Relaxed surfaces of CaOHI (P63mc)

Miller indices refer to the conventional cell with roughly a = 4.0 Å, c = 10.9 Å. A slab's termination, or an adsorbate's site, needn't be the most stable one. Unless it was free, the lattice is the bulk crystal's, which may come from another functional.

A (10-10) slab (6 Ca, 6 H, 6 I and 6 O atoms), relaxed in r2SCAN+rVV10 with the first 12 atoms held:
24
Lattice="4.0243 0 0 0 11.098 0 0 0 25.4755" pbc="T T F"
O 2.012 0.569 10.995
H 2.012 1.539 10.995
O 2.012 6.118 10.995
H 2.012 7.088 10.995
Ca 0 0.018 12.157
I 0 3.347 12.157
Ca 2.012 5.567 13.319
I 2.012 8.896 13.319
O 0 0.569 14.48
H 0 1.539 14.48
O 0 6.118 14.48
H 0 7.088 14.48
H 0 1.767 7.828
O 0 0.847 8.12
I 2.012 3.962 8.134
Ca 2.012 0.14 8.713
I 0 8.783 9.511
Ca 0 5.553 9.874
Ca 2.012 0.004 15.602
I 2.012 3.234 15.964
Ca 0 5.689 16.762
I 0 9.511 17.342
O 2.012 6.396 17.356
H 2.012 7.316 17.647

A (10-10) slab (6 Ca, 6 H, 6 I and 6 O atoms), relaxed in r2SCAN+rVV10 with the first 8 atoms held:
24
Lattice="4.0243 0 0 0 11.098 0 0 0 24.3138" pbc="T T F"
Ca 2.012 5.567 10.995
I 2.012 8.896 10.995
O 0 0.569 12.157
H 0 1.539 12.157
O 0 6.118 12.157
H 0 7.088 12.157
Ca 2.012 0.018 13.319
I 2.012 3.347 13.319
I 0 9.221 7.03
Ca 0 6.401 7.816
O 2.012 6.546 8.775
H 2.012 7.515 8.889
H 2.012 1.716 9.027
I 0 3.706 9.256
O 2.012 0.824 9.385
Ca 0 0.009 9.817
Ca 0 5.558 14.497
O 2.012 6.373 14.929
I 0 9.255 15.058
H 2.012 7.265 15.287
H 2.012 1.966 15.424
O 2.012 0.997 15.538
Ca 0 0.852 16.498
I 0 3.672 17.284

A (11-20) slab (12 Ca, 12 H, 12 I and 12 O atoms), relaxed in r2SCAN+rVV10:
48
Lattice="6.9703 0 0 0 11.098 0 0 0 25.0808" pbc="T T F"
I 2.448 3.516 6.989
I 4.523 9.065 6.989
H 0.12 1.571 7.704
H 6.851 7.12 7.704
Ca 2.434 0.234 7.759
Ca 4.536 5.783 7.759
O 0.33 0.674 7.989
O 6.64 6.223 7.989
I 5.725 3.323 9.408
I 1.245 8.872 9.408
Ca 1.091 5.439 9.517
Ca 5.879 10.988 9.517
O 3.597 0.56 9.681
O 3.373 6.109 9.681
H 3.673 1.523 9.784
H 3.297 7.072 9.784
H 0.013 1.435 11.533
I 2.278 3.228 11.502
H 6.958 6.984 11.533
I 4.692 8.777 11.502
O 0.002 0.465 11.555
Ca 4.653 5.459 11.568
O 6.968 6.014 11.555
Ca 2.317 11.008 11.568
O 3.488 0.465 13.526
H 3.498 1.435 13.548
Ca 1.168 5.459 13.513
O 3.483 6.014 13.526
H 3.473 6.984 13.548
Ca 5.802 11.008 13.513
I 5.763 3.228 13.579
I 1.207 8.777 13.579
H 0.188 1.523 15.297
H 6.782 7.072 15.297
O 0.112 0.56 15.399
O 6.858 6.109 15.399
Ca 4.576 5.439 15.564
Ca 2.394 10.988 15.564
I 2.24 3.323 15.673
I 4.73 8.872 15.673
O 3.815 0.674 17.092
O 3.155 6.223 17.092
Ca 5.919 0.234 17.322
Ca 1.051 5.783 17.322
H 3.605 1.571 17.376
H 3.365 7.12 17.376
I 5.933 3.516 18.092
I 1.037 9.065 18.092

A (10-11) slab (8 Ca, 8 H, 8 I and 8 O atoms), relaxed in r2SCAN+rVV10 with the first 17 atoms held:
32
Lattice="4.0243 0 0 2.0122 11.6323 0 0 0 30.2735" pbc="T T F"
Ca 2.012 10.257 11.778
I 4.024 7.791 12.221
O 2.012 4.793 12.498
I 4.024 1.801 12.776
H 2.012 5.719 12.788
O 2.012 10.087 14.16
Ca 2.012 3.571 14.549
H 2.012 11.013 14.451
Ca 4.024 9.213 15.103
I 2.012 6.747 15.547
O 4.024 3.748 15.823
I 2.012 0.756 16.101
H 4.024 4.674 16.113
O 4.024 9.043 17.485
H 4.024 9.968 17.776
Ca 4.024 2.526 17.874
Ca 2.012 8.168 18.428
O 4.024 0.73 8.818
H 4.024 1.694 8.83
Ca 4.024 11.389 8.832
I 2.012 8.936 8.851
I 2.012 3.87 9.05
Ca 4.024 4.651 11.199
O 4.024 11.154 11.189
H 2.012 0.458 11.428
O 2.012 2.96 18.967
H 2.012 3.907 19.184
I 4.024 6.079 19.717
I 2.012 11.22 19.897
Ca 2.012 1.862 20.979
O 4.024 2.667 21.562
H 4.024 3.626 21.664

A (21-30) slab (16 Ca, 16 H, 16 I and 16 O atoms), relaxed in r2SCAN+rVV10 with the first 24 atoms held:
64
Lattice="10.6474 0 0 0 11.098 0 0 0 25.5581" pbc="T T F"
Ca 7.605 5.567 11.023
I 7.605 8.896 11.023
O 9.887 0.569 11.462
H 9.887 1.539 11.462
O 9.887 6.118 11.462
H 9.887 7.088 11.462
Ca 1.521 0.018 11.901
I 1.521 3.347 11.901
Ca 3.803 5.567 12.34
I 3.803 8.896 12.34
O 6.084 0.569 12.779
H 6.084 1.539 12.779
O 6.084 6.118 12.779
H 6.084 7.088 12.779
Ca 8.366 0.018 13.218
I 8.366 3.347 13.218
Ca 0 5.567 13.657
I 0 8.896 13.657
O 2.282 0.569 14.096
H 2.282 1.539 14.096
O 2.282 6.118 14.096
H 2.282 7.088 14.096
Ca 4.563 0.018 14.535
I 4.563 3.347 14.535
I 2.426 3.729 7.472
H 0.054 1.727 7.834
I 4.497 9.12 7.835
O 0.211 0.804 8.074
Ca 2.289 0.254 8.167
Ca 4.409 5.886 8.626
I 9.034 3.739 8.793
H 6.905 1.598 8.948
H 6.669 7.226 9.05
Ca 9.133 0.108 9.33
O 7.013 0.696 9.27
O 6.4 6.332 9.289
I 0.656 8.787 9.316
Ca 0.712 5.478 9.783
O 3.069 0.63 10.259
H 3.141 1.596 10.344
O 2.866 6.223 10.286
H 2.778 7.187 10.362
I 5.249 3.408 10.461
Ca 5.386 0.004 10.591
Ca 6.783 5.553 14.968
I 6.92 8.957 15.097
H 9.391 1.638 15.196
H 9.027 7.145 15.214
O 9.302 0.674 15.272
O 9.1 6.179 15.299
Ca 0.809 11.027 15.775
I 0.865 3.238 16.242
Ca 3.035 5.657 16.228
O 5.768 0.783 16.269
O 5.155 6.245 16.288
H 5.5 1.677 16.508
H 5.264 7.147 16.61
I 3.134 9.288 16.766
Ca 7.759 0.337 16.932
Ca 9.88 5.803 17.392
O 1.31 6.353 17.484
I 7.671 3.571 17.724
H 1.467 7.276 17.724
I 9.742 9.278 18.086
